Relaxed point defects in Cu9Ta16O48 (Fmmm)

Each is one defect in a periodic cell, named by the atoms that it adds and removes. Nearby atoms may have rearranged, and its site needn't be the most stable one. Unless it was free, the lattice is the bulk crystal's, which may come from another functional.

One O vacancy (Cu9O47Ta16, net moment 5 μB), relaxed in r2SCAN:
72
Lattice="-7.5175 7.5298 0 7.5175 0 7.5378 15.0349 15.0596 15.0755" pbc="T T T"
O -3.785 6.174 1.397
O 1.442 0.08 1.46
Ta 1.608 1.951 1.998
O 2.362 1.429 3.731
Cu 3.756 3.757 3.771
O -2.332 6.152 3.772
Cu -3.755 7.552 3.758
O -2.339 8.975 3.767
O 2.363 3.752 5.201
O 5.154 3.762 5.203
O 0.001 5.325 5.242
O 0.016 9.745 5.324
Ta 1.882 5.635 5.634
Ta 5.656 1.93 5.682
Ta 1.881 9.45 5.69
O 3.756 6.019 6.093
O 1.439 7.535 6.115
O 6.036 5.187 7.543
Cu 0.006 7.542 7.537
Cu -0.006 11.343 7.516
O 1.473 12.701 7.539
O 6.051 2.419 7.585
Cu 3.734 7.609 7.618
O 1.462 9.933 7.616
O 3.764 13.641 8.912
O 5.918 7.635 9.096
O 9.013 7.561 9.105
Ta 5.67 5.717 9.405
Ta 9.369 5.664 9.407
Ta 1.925 16.899 9.435
Ta 5.922 9.485 9.534
O 7.504 5.388 9.826
O 2.385 11.286 9.842
O 5.127 11.287 9.843
O 7.621 9.845 10.021
O 9.848 6.122 11.302
Cu 11.281 11.328 11.338
O 5.188 13.659 11.285
O 5.142 16.505 11.337
Cu 11.281 7.517 11.356
O 9.893 8.951 11.357
O 9.893 11.297 12.769
O 12.664 11.297 12.768
O 7.516 12.829 12.773
O 7.508 17.296 12.847
Ta 5.661 13.214 13.194
Ta 9.342 13.208 13.18
Ta 9.356 16.94 13.238
Ta 13.185 9.406 13.264
O 6.007 15.074 13.515
O 9.024 15.077 13.519
O 11.282 13.607 13.67
O 11.271 9.031 13.871
Cu 11.299 15.027 15.031
O 13.569 12.697 15.079
O 8.992 17.445 15.12
Cu 7.526 18.859 15.056
O 8.994 20.218 15.081
O 13.581 9.928 15.156
O 11.286 16.506 16.437
O 13.615 15.112 16.531
Ta 16.919 13.141 16.975
Ta 13.18 13.188 16.963
Ta 13.083 16.997 17.004
O 15.042 12.905 17.359
O 9.921 18.845 17.399
O 12.634 18.878 17.384
O 14.943 17.376 17.553
O 17.369 13.667 18.835
Ta 13.185 20.689 20.698
O 21.12 15.076 21.197
O 18.804 16.519 21.248
